Relaxed structures from a DFT study of gaseous MoBr(CO)2; name: bromodicarbonylmolybdenum

They can include metastable forms and fragments. An ion may have rearranged or come apart. Learned potentials proposed many of the starting structures.

The neutral form of MoBr(CO)2 (1 Br, 2 C, 1 Mo and 2 O atoms, quartet), relaxed in ωB97X-D3(BJ):
6
pbc="F F F"
Mo 0.324 -0.515 -0.611
Br 1.254 -1.982 -2.335
C 0.16 1.441 -0.25
O 0.078 2.564 -0.06
C -0.635 -0.693 1.131
O -1.18 -0.815 2.127

The cation of MoBr(CO)2 (1 Br, 2 C, 1 Mo and 2 O atoms, charge +1, triplet), relaxed in ωB97X-D3(BJ):
6
pbc="F F F"
Mo 1.123 -0.338 0.388
Br 1.19 -1.126 -1.8
C 0.32 1.449 -0.045
O -0.153 2.428 -0.336
C -0.718 -1.017 0.808
O -1.763 -1.396 0.986

The anion of MoBr(CO)2 (1 Br, 2 C, 1 Mo and 2 O atoms, charge -1, triplet), relaxed in ωB97X-D3(BJ):
6
pbc="F F F"
Mo 0.328 -0.604 -0.634
Br 1.27 -2.265 -2.334
C 0.142 1.247 -0.21
O 0.004 2.37 0.099
C -0.592 -0.449 1.03
O -1.151 -0.3 2.05
